Relaxed structures from a DFT study of the reaction Si-O + HF → Si-F + H-O of one molecule with one Si-O bond in organosilicate glass (SiCOH) with one methyl group to each Si (modelled as Si22C22O33H66)

They can include metastable forms, forms that only their symmetry keeps from distorting, and reference structures, such as a clean host or a free molecule. Many lattices were held, and may come from another functional. Learned potentials proposed many of the starting structures, and made any amorphous part.

A cell of the film with the gas or its products, at a minimum along the reaction's path (22 C, 1 F, 67 H, 33 O and 22 Si atoms), relaxed in r2SCAN+rVV10:
145
Lattice="11.9226 0.101 -0.072 0.0994 11.7058 -0.0318 -0.0716 -0.0326 11.9666" pbc="T T T"
O 4.606 4.75 -0.031
O 2.216 3.661 0.114
O 0.759 1.449 0.242
O 6.158 0.237 0.383
Si 4.572 0.607 0.44
O 4.411 2.208 0.486
Si 3.709 3.651 0.768
Si 10.052 10.578 0.813
O 7.03 4.597 1.04
H 2.878 8.762 1.122
O 8.443 10.629 1.085
O 10.558 0.342 1.156
H 4.427 7.904 1.16
H 2.92 7.013 1.398
H 7.969 7.518 1.438
Si 11.748 1.389 1.493
H 8.401 2.037 1.575
C 3.431 7.956 1.617
H 11.922 9.238 1.644
Si 7.268 11.618 1.609
H 0.436 5.454 1.708
H 10.419 8.312 1.73
O 11.057 2.829 1.784
O 4.051 11.667 1.762
C 10.853 9.305 1.877
O 9.354 4.762 2.244
C 7.841 1.478 2.33
Si 7.8 5.224 2.32
C 7.669 7.059 2.382
C 3.69 4.019 2.568
H 6.636 7.355 2.586
H 7.031 2.126 2.682
Si 10.736 4.089 2.748
C 0.158 5.238 2.746
O 6.35 10.849 2.735
H 3.33 5.032 2.773
H 1.403 11.469 2.786
H 10.75 9.56 2.938
C 0.803 0.717 3.014
H 4.714 3.961 2.956
H 3.066 3.323 3.139
H 11.76 6.277 3.139
Si 4.788 11.166 3.14
H 8.518 1.294 3.173
H 8.291 7.476 3.182
H 1.575 1.448 3.278
H 1.046 4.881 3.275
Si 3.558 8.298 3.429
O 7.114 4.532 3.633
O 4.035 9.848 3.665
H 0.153 0.6 3.887
H 1.147 8.576 3.909
H 5.069 1.69 4.135
O 4.724 7.341 4.071
O 10.56 3.507 4.27
C 1.991 8.063 4.382
C 4.608 0.757 4.473
H 1.749 6.998 4.467
H 3.572 0.981 4.749
H 11.365 7.626 5.076
Si 7.164 4.827 5.233
H 5.132 0.431 5.378
H 9.634 7.391 5.435
H 2.095 8.459 5.4
O 6.716 6.361 5.497
F 1.563 3.938 5.605
Si 5.333 7.207 5.575
H 6.271 9.462 5.591
O 8.713 4.746 5.718
H 5.088 3.646 5.846
Si 10.064 3.862 5.77
C 10.616 7.608 5.871
H 6.506 2.588 6.004
H 0.758 4.292 5.983
C 6.139 3.609 6.15
H 0.131 11.425 6.076
H 1.886 11.27 6.18
H 9.177 1.63 6.268
H 10.58 8.603 6.325
C 5.7 8.861 6.308
O 4.249 6.344 6.433
O 11.191 4.855 6.468
H 4.781 9.406 6.551
C 0.995 11.603 6.725
C 9.832 2.345 6.779
H 0.988 0.977 6.914
H 10.775 1.838 6.997
H 6.191 3.835 7.221
Si 11.001 6.351 7.157
H 6.303 8.756 7.215
H 3.708 1.25 7.543
H 9.362 2.608 7.732
H 2.296 4.345 7.929
Si 3.938 6.166 8.018
O 0.478 6.512 8.011
O 0.997 9.074 7.952
H 3.924 3.708 8.144
H 8.305 11.206 8.128
H 4.777 11.584 8.08
O 9.793 6.264 8.246
Si 0.843 10.652 8.295
C 4.191 0.81 8.421
C 3.25 4.519 8.431
O 2.927 7.36 8.457
Si 1.364 7.686 8.717
H 4.976 1.499 8.752
O 5.34 6.4 8.809
O 11.321 11.003 8.933
O 9.981 8.742 9.068
O 7.656 7.541 9.19
C 8.502 11.216 9.206
O 2.027 11.039 9.339
Si 9.25 7.312 9.372
H 5.29 9.525 9.409
H 6.028 3.691 9.482
H 3.095 4.454 9.514
H 8.491 0.555 9.555
Si 10.033 10.28 9.615
H 11.174 2.908 9.721
H 7.634 10.787 9.717
Si 2.978 0.502 9.774
H 0.209 4.298 9.755
Si 6.197 7.286 9.864
H 7.706 3.852 10.026
O 2.16 1.87 10.091
C 11.768 3.597 10.334
C 5.389 8.879 10.286
C 6.682 3.643 10.357
C 1.12 7.811 10.538
H 4.382 8.713 10.682
H 6.653 2.624 10.758
H 0.125 8.153 10.829
H 1.845 8.537 10.924
H 1.323 6.851 11.027
H 5.961 9.426 11.043
H 11.103 4.036 11.085
C 9.647 6.675 11.053
O 3.845 11.691 11.083
Si 1.225 2.59 11.212
O 6.411 6.391 11.207
H 10.72 6.506 11.172
O 10.24 10.185 11.223
H 9.134 5.729 11.251
Si 6.134 4.848 11.641
H 9.329 7.389 11.819

A cell of the film with the gas or its products, at a minimum along the reaction's path (22 C, 1 F, 67 H, 33 O and 22 Si atoms), relaxed in r2SCAN+rVV10:
145
Lattice="11.9226 0.101 -0.072 0.0994 11.7058 -0.0318 -0.0716 -0.0326 11.9666" pbc="T T T"
O 2.394 3.529 0.208
O 6.321 11.719 0.243
O 0.784 1.408 0.273
Si 4.665 0.497 0.4
O 4.641 2.11 0.374
Si 3.941 3.544 0.719
H 8.339 2.177 0.859
O 7.163 4.834 0.981
Si 10.267 10.629 1.004
H 4.196 7.076 1.064
H 2.817 8.185 1.112
O 8.638 10.714 1.13
Si 7.424 11.735 1.472
O 10.798 0.297 1.63
Si 11.9 1.485 1.616
H 10.545 8.237 1.577
O 11.103 2.9 1.708
H 0.642 5.377 1.735
H 2.642 6.539 1.725
C 3.33 7.387 1.659
H 8.236 7.705 1.725
C 7.92 1.741 1.771
O 4.211 11.638 1.79
H 0.109 9.06 1.892
C 10.941 9.191 1.934
H 7.092 2.381 2.091
O 9.51 4.935 2.163
Si 7.941 5.341 2.303
H 8.7 1.78 2.534
C 4.054 3.826 2.53
C 7.797 7.155 2.561
H 6.753 7.463 2.648
Si 10.817 4.153 2.696
H 5.11 3.908 2.808
C 0.336 5.192 2.771
O 6.616 11.211 2.8
H 3.561 4.742 2.863
H 1.725 0.247 2.972
H 10.714 9.274 3.002
O 4.75 9.367 3.049
Si 5.018 10.954 3.049
C 1.116 1.145 3.115
H 3.628 2.98 3.08
H 1.801 1.992 3.222
H 0.095 6.153 3.234
H 1.194 4.76 3.299
Si 3.84 8.032 3.307
O 7.311 4.477 3.539
H 8.315 7.465 3.476
H 1.754 9.213 3.954
H 0.56 1.044 4.052
O 4.816 6.95 4.063
O 10.548 3.526 4.181
C 2.39 8.438 4.398
H 1.772 7.545 4.545
H 4.167 1.072 4.566
C 4.45 11.705 4.631
H 9.919 0.632 4.713
H 8.23 1.141 4.697
H 3.514 11.235 4.947
Si 7.091 4.456 5.148
H 5.972 2.277 5.189
C 9.17 1.223 5.252
H 4.787 3.591 5.35
H 10.017 6.311 5.294
Si 9.708 2.973 5.434
H 2.693 8.779 5.395
H 6.5 9.095 5.402
H 5.185 11.552 5.428
H 11.399 7.406 5.515
C 5.787 3.257 5.64
H 11.646 5.652 5.551
O 6.738 5.962 5.63
Si 5.413 6.915 5.584
O 8.505 3.98 5.821
C 10.958 6.454 5.834
H 11.937 11.435 5.978
H 9.019 0.763 6.234
C 5.88 8.601 6.159
H 1.774 11.477 6.17
H 4.996 9.223 6.333
O 4.238 6.219 6.471
F 10.719 3.03 6.694
H 5.799 3.129 6.728
C 0.834 11.661 6.699
H 0.633 1.034 6.89
H 6.457 8.548 7.086
H 3.892 1.231 7.611
Si 10.69 6.506 7.655
H 10.216 4.326 7.95
H 2.177 4.343 7.97
Si 3.796 6.2 8.035
O 9.72 7.757 8.01
O 0.782 9.143 8.009
H 3.815 3.76 8.312
O 9.974 5.193 8.299
O 2.725 7.399 8.262
Si 0.772 10.743 8.291
H 4.987 11.642 8.271
C 4.316 0.84 8.542
C 3.104 4.569 8.506
O 0.214 6.613 8.467
Si 1.257 7.808 8.818
H 5.02 1.584 8.932
O 5.126 6.518 8.905
O 11.34 11.255 9.008
H 8.838 1.336 9.139
O 7.333 7.91 9.116
O 2.078 11.056 9.216
H 6.361 4.065 9.322
Si 8.905 8.254 9.321
O 9.068 9.875 9.363
H 4.511 9.406 9.523
H 2.888 4.558 9.579
Si 3.005 0.483 9.786
H 11.302 3.073 9.796
Si 5.973 7.485 9.895
H 7.982 4.182 10.016
H 0.368 4.43 9.973
Si 10.048 11.025 9.957
C 9.011 0.896 10.128
O 2.174 1.84 10.11
C 6.938 3.938 10.244
C 5.054 8.989 10.377
H 6.886 2.886 10.543
C -0.022 3.586 10.55
H 8.033 0.722 10.588
C 1.336 8.119 10.631
H 9.551 1.638 10.727
H 5.746 9.753 10.744
H 9.323 6.345 10.782
H 2.159 8.807 10.846
C 9.503 7.423 10.857
H 10.569 7.575 11.037
H 0.421 8.587 11.009
O 3.782 11.62 11.129
H 11.225 4.084 11.243
O 6.348 6.594 11.208
H 1.506 7.188 11.183
H 4.326 8.792 11.167
Si 1.31 2.564 11.283
O 10.592 10.49 11.402
Si 6.258 5.011 11.575
H 8.948 7.797 11.723
O 4.688 4.644 11.856

A cell of the film after the reaction (22 C, 1 F, 67 H, 33 O and 22 Si atoms), relaxed in r2SCAN+rVV10:
145
Lattice="11.9226 0.101 -0.072 0.0994 11.7058 -0.0318 -0.0716 -0.0326 11.9666" pbc="T T T"
O 2.395 3.531 0.206
O 6.324 11.721 0.243
O 0.788 1.408 0.271
Si 4.669 0.5 0.4
O 4.645 2.113 0.37
Si 3.943 3.546 0.715
H 8.341 2.174 0.864
O 7.165 4.824 0.977
Si 10.271 10.625 1.005
H 4.188 7.087 1.063
H 2.803 8.187 1.118
O 8.642 10.711 1.128
Si 7.427 11.731 1.472
O 10.804 0.295 1.627
Si 11.905 1.483 1.615
H 10.53 8.236 1.596
O 11.107 2.897 1.707
H 0.636 5.38 1.738
H 2.639 6.539 1.728
C 3.322 7.39 1.662
H 8.194 7.7 1.693
C 7.927 1.735 1.777
O 4.215 11.643 1.79
H 0.107 9.044 1.886
C 10.941 9.189 1.939
H 7.102 2.375 2.102
O 9.51 4.93 2.162
Si 7.941 5.337 2.298
H 8.712 1.77 2.535
C 4.056 3.829 2.526
C 7.793 7.151 2.549
Si 10.816 4.148 2.697
H 6.749 7.449 2.67
H 5.112 3.895 2.808
C 0.335 5.188 2.774
O 6.618 11.202 2.797
H 3.578 4.756 2.853
H 1.753 0.265 2.957
H 10.727 9.283 3.009
Si 5.02 10.957 3.05
C 1.12 1.144 3.115
H 3.613 2.994 3.078
O 4.738 9.373 3.054
H 1.782 2.005 3.245
H 0.095 6.146 3.244
H 1.194 4.753 3.295
Si 3.834 8.035 3.31
H 8.339 7.473 3.443
O 7.311 4.478 3.538
H 0.561 1.009 4.046
H 1.736 9.193 3.96
O 4.816 6.955 4.062
O 10.544 3.517 4.179
C 2.385 8.43 4.406
H 4.15 1.076 4.558
H 1.78 7.53 4.563
C 4.467 11.716 4.634
H 9.904 0.627 4.724
H 8.217 1.143 4.698
H 3.553 11.224 4.983
Si 7.091 4.464 5.148
H 5.972 2.285 5.209
C 9.156 1.223 5.256
H 4.785 3.6 5.348
H 10.004 6.308 5.295
Si 9.702 2.971 5.435
H 2.687 8.782 5.399
H 6.505 9.103 5.401
H 5.227 11.598 5.413
H 11.638 5.654 5.542
H 11.383 7.408 5.508
C 5.785 3.271 5.646
O 6.744 5.974 5.624
Si 5.417 6.924 5.582
O 8.504 3.985 5.821
C 10.948 6.454 5.829
H 11.934 11.437 5.983
H 8.999 0.768 6.24
C 5.878 8.611 6.155
H 1.77 11.48 6.171
H 4.992 9.234 6.318
O 4.246 6.225 6.473
F 10.714 3.025 6.693
H 5.792 3.157 6.736
C 0.832 11.662 6.703
H 0.631 1.035 6.894
H 6.447 8.563 7.087
H 3.898 1.245 7.617
Si 10.69 6.503 7.651
H 10.218 4.323 7.949
H 2.176 4.349 7.957
Si 3.798 6.204 8.034
O 9.721 7.755 8.011
O 0.78 9.144 8.014
H 3.812 3.762 8.302
O 9.977 5.19 8.298
O 2.728 7.403 8.259
Si 0.773 10.744 8.295
H 4.978 11.634 8.257
C 4.321 0.837 8.541
C 3.102 4.571 8.497
O 0.217 6.612 8.457
Si 1.258 7.806 8.815
H 5.037 1.567 8.937
O 5.125 6.516 8.912
O 11.341 11.257 9.011
O 7.333 7.91 9.115
H 8.847 1.34 9.151
O 2.079 11.058 9.217
H 6.354 4.067 9.318
Si 8.905 8.252 9.321
O 9.07 9.873 9.363
H 4.536 9.419 9.519
H 2.882 4.555 9.569
Si 3.009 0.483 9.786
H 11.306 3.066 9.791
Si 5.975 7.485 9.897
H 7.979 4.188 10.002
H 0.369 4.425 9.965
Si 10.05 11.022 9.961
C 9.014 0.893 10.138
O 2.18 1.842 10.109
C 6.937 3.941 10.236
C 5.056 8.988 10.38
H 6.89 2.888 10.535
C -0.02 3.583 10.544
H 8.034 0.719 10.592
C 1.335 8.107 10.63
H 9.553 1.63 10.743
H 9.309 6.344 10.786
H 2.153 8.801 10.849
H 5.745 9.743 10.772
C 9.501 7.421 10.857
H 10.57 7.561 11.032
H 0.418 8.565 11.012
O 3.784 11.622 11.131
H 11.226 4.081 11.235
O 6.354 6.594 11.209
H 1.515 7.175 11.176
H 4.309 8.786 11.151
Si 1.313 2.565 11.281
O 10.596 10.481 11.403
Si 6.261 5.01 11.571
H 8.954 7.804 11.724
O 4.689 4.647 11.852

A cell of the film after the gas was taken out (22 C, 66 H, 33 O and 22 Si atoms), relaxed in r2SCAN+rVV10:
143
Lattice="11.9226 0.101 -0.072 0.0994 11.7058 -0.0318 -0.0716 -0.0326 11.9666" pbc="T T T"
O 4.567 4.754 -0.016
O 2.189 3.64 0.118
O 0.754 1.414 0.225
O 6.136 0.221 0.376
Si 4.553 0.601 0.456
O 4.401 2.204 0.491
Si 3.681 3.639 0.77
Si 10.056 10.597 0.813
O 6.983 4.605 1.059
H 2.986 8.713 1.099
O 8.441 10.633 1.06
O 10.539 0.365 1.183
H 4.562 7.908 1.173
H 3.082 6.965 1.368
Si 11.768 1.375 1.496
H 0.143 5.617 1.5
H 8.092 7.461 1.495
H 8.382 2.043 1.558
C 3.555 7.924 1.605
H 11.928 9.264 1.645
Si 7.263 11.613 1.592
H 10.432 8.327 1.721
O 11.138 2.835 1.808
O 4.054 11.676 1.795
C 10.857 9.323 1.875
C 7.825 1.477 2.311
O 9.29 4.614 2.288
Si 7.771 5.176 2.354
C 7.748 7.014 2.432
C 3.651 3.989 2.576
C 0.045 5.368 2.563
H 6.732 7.372 2.622
H 7.013 2.119 2.667
Si 10.757 4.106 2.736
O 6.363 10.835 2.726
H 3.292 5.001 2.789
H 1.34 11.361 2.767
H 1.035 5.09 2.933
H 10.749 9.57 2.938
C 0.838 0.656 2.989
H 4.671 3.925 2.973
H 11.647 6.372 3.021
H 3.02 3.28 3.123
H 1.69 1.314 3.187
H 8.504 1.293 3.152
H 8.383 7.385 3.244
Si 4.808 11.149 3.155
Si 3.625 8.263 3.42
O 7.025 4.518 3.653
O 4.064 9.822 3.672
H 0.225 0.621 3.895
H 1.21 8.557 3.857
O 4.789 7.323 4.09
H 5.092 1.662 4.178
O 10.75 3.597 4.287
C 2.035 8.011 4.329
H 1.766 6.951 4.369
C 4.642 0.72 4.508
H 3.607 0.928 4.802
H 11.498 7.554 5.13
Si 7.187 4.789 5.252
H 5.181 0.383 5.4
H 9.744 7.363 5.384
H 2.124 8.367 5.362
O 8.759 4.707 5.621
O 6.734 6.315 5.566
Si 5.371 7.193 5.606
H 6.349 9.43 5.614
Si 10.141 3.869 5.771
H 5.152 3.585 5.929
C 10.701 7.572 5.877
H 9.283 1.577 6.043
H 6.582 2.543 6.062
H 0.147 11.382 6.051
C 6.209 3.562 6.211
H 1.903 11.237 6.181
H 10.657 8.58 6.301
C 5.752 8.848 6.326
O 4.243 6.369 6.451
H 4.837 9.412 6.539
O 11.152 4.827 6.614
C 9.843 2.285 6.662
C 1.002 11.573 6.708
H 0.982 0.95 6.889
H 10.77 1.799 6.975
Si 10.971 6.334 7.214
H 6.335 8.748 7.248
H 6.282 3.795 7.279
H 3.747 1.198 7.563
H 9.253 2.481 7.565
H 2.231 4.381 7.83
Si 3.898 6.168 8.027
O 0.959 9.065 7.976
H 3.854 3.702 8.053
O 9.688 6.346 8.225
O 0.394 6.515 8.162
H 8.297 11.402 8.21
H 4.823 11.566 8.161
Si 0.827 10.65 8.292
C 3.183 4.511 8.355
C 4.212 0.79 8.466
O 2.875 7.345 8.475
H 4.974 1.501 8.802
Si 1.323 7.697 8.778
O 5.281 6.378 8.856
O 11.307 11.04 8.918
O 9.884 8.827 9.054
O 7.572 7.598 9.221
O 2.016 11.037 9.332
C 8.51 11.355 9.283
H 2.995 4.399 9.428
Si 9.174 7.387 9.362
H 5.15 9.496 9.4
H 5.97 3.705 9.507
Si 10.013 10.349 9.624
H 8.542 0.675 9.677
H 11.15 2.902 9.714
Si 2.964 0.492 9.789
H 0.179 4.293 9.771
H 7.634 10.935 9.789
Si 6.123 7.301 9.896
H 7.658 3.905 10.01
O 2.148 1.869 10.08
C 11.741 3.581 10.339
C 5.277 8.878 10.295
C 6.647 3.674 10.366
C 1.132 7.896 10.599
H 4.282 8.701 10.713
H 6.65 2.656 10.77
H 0.135 8.232 10.896
H 1.848 8.651 10.942
C 9.621 6.749 11.032
H 5.851 9.461 11.025
H 11.075 4.006 11.097
H 10.696 6.565 11.103
H 1.358 6.959 11.122
O 3.795 11.682 11.119
Si 1.203 2.572 11.205
H 9.104 5.808 11.246
O 6.362 6.417 11.244
O 10.27 10.221 11.225
Si 6.095 4.867 11.66
H 9.344 7.465 11.81

A cell of the film with the gas or its products, at a minimum along the reaction's path (22 C, 1 F, 67 H, 33 O and 22 Si atoms), relaxed in r2SCAN+rVV10:
145
Lattice="11.0894 -0.0019 -0.0105 -0.0254 12.0279 0.3979 -0.02 0.3939 12.4046" pbc="T T T"
C 5.725 1.981 0.227
Si 4.666 3.481 0.17
H 0.797 1.825 0.281
O 1.336 7.121 0.287
C 0.691 2.91 0.372
H 10.738 3.11 0.619
O 5.516 4.778 0.69
O 6.199 7.261 1.14
Si 6.338 8.888 1.065
O 3.389 3.306 1.163
F 8.497 11.568 1.2
H 6.037 1.762 1.253
O 3.68 6.592 1.283
H 3.979 9.522 1.322
H 8.261 10.679 1.495
Si 5.189 6.079 1.612
Si 2.092 6.611 1.64
H 10.692 0.073 1.741
Si 1.855 3.526 1.653
H 8.88 2.448 1.95
H 9.272 4.178 1.902
H 10.026 7.096 1.935
O 7.729 9.255 1.909
C 4.897 9.704 1.893
O 1.6 5.104 1.992
H 5.048 10.788 1.955
H 7.618 3.65 2.235
H 8.483 6.291 2.262
H 0.873 10.911 2.262
C 8.674 3.42 2.415
H 7.316 0.17 2.525
C 9.249 6.943 2.688
H 1.021 0.401 2.779
H 2.029 8.766 2.818
C 0.306 11.655 2.833
H 4.747 9.327 2.912
O 1.673 2.72 3.051
C 1.775 7.73 3.065
Si 8.522 8.551 3.181
C 5.365 5.689 3.403
H 0.737 7.715 3.404
H 9.697 6.427 3.54
H 5.962 0.579 3.598
O 9.686 9.572 3.605
H 4.722 4.841 3.666
H 6.391 5.433 3.687
H 2.407 7.437 3.912
C 6.86 12.029 3.914
H 5.064 6.543 4.019
H 6.597 10.968 3.991
Si 9.037 3.357 4.221
Si 10.52 10.832 4.212
O 7.426 8.371 4.372
O 10.634 3.301 4.5
Si 1.115 2.922 4.571
Si 8.075 0.479 4.83
H 4.287 1.391 4.879
O 8.288 2.083 4.873
H 2.041 5.183 4.888
H 3.713 11.776 4.924
O 8.454 4.68 4.966
O 9.499 11.816 4.996
C 3.93 0.461 5.336
O 1.289 1.497 5.333
O 0.493 10.24 5.299
C 2.091 4.233 5.432
H 3.144 3.938 5.497
H 10.318 7.326 5.641
H 0.003 5.742 5.771
Si 7.3 8.201 5.99
H 4.86 8.131 6.12
C 10.355 6.4 6.224
H 5.462 9.803 6.214
Si 2.4 0.795 6.298
Si 8.716 5.55 6.314
H 1.712 7.88 6.349
O 7.504 6.641 6.406
H 4.717 12.1 6.356
H 1.739 4.396 6.456
C 5.644 8.772 6.536
O 8.502 9.079 6.647
O 7.438 12.065 6.669
Si 0.895 10.136 6.87
C 1.916 8.623 7.126
H 2.983 8.862 7.099
H 10.718 6.651 7.225
O 1.732 11.46 7.309
O 2.776 1.792 7.535
O 8.632 4.561 7.6
H 5.559 8.737 7.628
O 10.646 10.087 7.783
O 9.074 1.16 8.027
H 3.414 6.208 7.953
H 4.782 5.1 8.123
H 1.687 8.167 8.092
Si 9.164 9.522 8.056
Si 7.8 12.165 8.249
H 5.965 1.627 8.418
O 0.422 1.972 8.617
C 4.113 5.768 8.675
O 8.258 10.673 8.747
C 6.345 0.675 8.805
Si 2 2.168 8.92
O 9.2 8.246 9.04
H 4.719 6.579 9.092
H 5.512 11.967 9.126
Si 10.03 1.724 9.217
Si 8.837 4.577 9.217
O 2.252 3.733 9.273
O 9.909 5.756 9.573
O 9.441 3.158 9.71
H 3.32 8.666 9.67
H 6.508 4.106 9.821
H 6.817 5.844 9.816
H 6.582 0.808 9.866
Si 3.17 4.869 9.977
C 7.244 4.872 10.082
Si 9.936 7.285 10.122
O 0.404 7.752 10.235
C 2.628 1.067 10.261
H 3.72 1.138 10.307
H 2.341 12.055 10.437
C 10.089 0.516 10.6
H 10.505 11.603 10.647
C 3.055 8.646 10.731
O 2.212 5.897 10.803
H 6.36 9.064 11.002
H 2.737 9.655 11.015
O 4.142 4.131 11.051
Si 1.731 7.422 11.111
H 2.231 1.321 11.247
H 7.375 4.852 11.169
H 3.956 8.403 11.305
H 10.682 0.878 11.444
H 9.068 12.321 11.391
H 7.565 10.23 11.538
H 5.86 10.683 11.495
H 8.026 7.223 11.677
C 6.551 9.865 11.725
H 0.866 3.757 11.8
C 9.104 7.386 11.75
H 6.611 2.497 12.029
H 9.274 8.355 12.229
H 5.162 1.501 12.256
H 9.511 6.612 12.408

A cell of the film with the gas or its products, at a minimum along the reaction's path (22 C, 1 F, 67 H, 33 O and 22 Si atoms), relaxed in r2SCAN+rVV10:
145
Lattice="11.0894 -0.0019 -0.0105 -0.0254 12.0279 0.3979 -0.02 0.3939 12.4046" pbc="T T T"
H 0.903 1.924 0.41
O 5.606 5.022 0.541
O 1.281 6.982 0.45
C 0.872 3.005 0.575
C 5.202 10.199 0.592
O 6.263 7.555 0.869
H 6.409 2.002 0.975
H 10.979 3.246 0.976
O 3.667 3.301 1.101
H 4.305 9.833 1.1
O 3.776 6.835 1.199
H 8.317 9.606 1.334
H 5.83 10.69 1.345
Si 5.319 6.353 1.436
Si 2.192 3.517 1.749
Si 2.241 6.634 1.726
H 9.128 4.109 1.832
H 8.963 2.341 1.867
H 10.143 7.133 1.912
H 8.52 6.454 2.116
O 2.017 5.087 2.163
O 8.205 9.704 2.289
H 10.416 11.72 2.291
C 8.709 3.268 2.393
H 7.619 3.378 2.372
H 0.948 11.054 2.534
C 9.324 6.989 2.622
H 7.351 0.217 2.677
H 0.551 0.571 2.884
H 2.066 8.787 2.889
C 0.141 11.608 3.027
O 2.1 2.654 3.128
C 5.608 6.007 3.217
C 1.929 7.735 3.162
Si 8.775 8.591 3.333
H 6.628 5.679 3.44
H 9.696 6.352 3.431
H 4.923 5.215 3.545
H 0.922 7.633 3.575
C 6.886 0.155 3.667
H 6.066 0.878 3.714
H 5.413 6.899 3.82
H 2.646 7.51 3.961
Si 9.278 3.263 4.145
O 10.08 9.222 4.073
H 6.439 11.176 4.152
O 10.9 3.271 4.253
O 7.596 8.364 4.436
Si 10.6 10.704 4.493
Si 1.361 2.91 4.569
O 8.709 4.612 4.849
O 8.671 1.992 4.934
H 2.195 5.205 4.912
Si 8.142 0.462 4.979
O 9.39 11.509 5.204
O 1.419 1.539 5.445
C 2.247 4.259 5.46
H 3.822 11.824 5.504
H 4.528 1.337 5.642
H 3.306 3.99 5.56
H 10.454 7.276 5.612
O 0.679 10.454 5.597
H 0.204 5.736 5.842
C 3.974 0.453 5.975
Si 7.401 8.068 6.02
H 4.94 7.943 6.074
Si 8.897 5.447 6.228
C 10.497 6.369 6.226
O 7.641 6.487 6.345
H 5.523 9.609 6.279
H 1.858 4.406 6.472
C 5.71 8.563 6.544
H 1.913 8.125 6.592
Si 2.327 0.921 6.655
O 8.537 8.928 6.799
O 7.457 12.223 6.84
H 4.577 11.963 7.103
H 10.777 6.662 7.242
Si 0.915 10.261 7.192
C 2.048 8.823 7.427
H 3.1 9.123 7.442
O 8.82 4.374 7.453
H 5.598 8.465 7.629
O 1.561 11.66 7.728
O 2.492 2.047 7.823
H 3.09 6.064 7.792
H 4.384 4.864 7.855
O 10.614 10.005 7.986
Si 9.124 9.432 8.211
O 9.128 1.003 8.349
H 1.824 8.28 8.348
C 3.888 5.657 8.423
Si 7.796 12.124 8.423
H 4.612 6.455 8.6
H 6.028 1.623 8.751
O 8.154 10.58 8.808
C 6.352 0.609 9.015
H 6.775 5.991 9.032
Si 8.737 4.55 9.071
H 5.478 11.964 9.247
O 0.3 1.964 9.28
Si 1.871 2.328 9.306
H 6.317 4.303 9.255
O 9.101 8.204 9.255
C 7.043 5.065 9.549
O 9.847 5.674 9.467
Si 9.834 1.728 9.62
O 2.011 3.92 9.632
O 9.107 3.168 9.829
H 5.425 9.473 9.898
Si 3.148 5.032 9.986
H 2.847 9.363 10.046
H 6.582 0.595 10.085
H 6.586 8.155 10.103
Si 9.84 7.117 10.207
H 3.867 1.465 10.41
O 0.286 7.597 10.386
C 2.792 1.284 10.517
C 5.704 8.634 10.543
H 6.932 5.225 10.624
H 4.881 7.913 10.556
H 2.583 12.252 10.7
O 2.513 6.278 10.813
O 4.224 4.307 10.967
C 2.441 9.203 11.047
C 9.654 0.728 11.161
H 1.667 9.962 11.215
Si 1.635 7.563 11.27
H 8.604 0.551 11.415
H 10.11 11.778 11.447
H 2.52 1.478 11.557
H 6.898 2.894 11.755
H 7.976 6.705 11.784
C 9.035 6.966 11.837
H 3.235 9.372 11.774
H 10.118 1.244 12.007
H 5.542 1.769 11.965
H 0.944 3.896 12.007
F 7.662 9.786 12.083
Si 6.146 9.209 12.241
H 4.872 11.338 12.257
C 6.03 2.656 12.38
Si 4.837 4.051 12.45
H 9.546 6.181 12.406
H 9.12 7.895 12.399
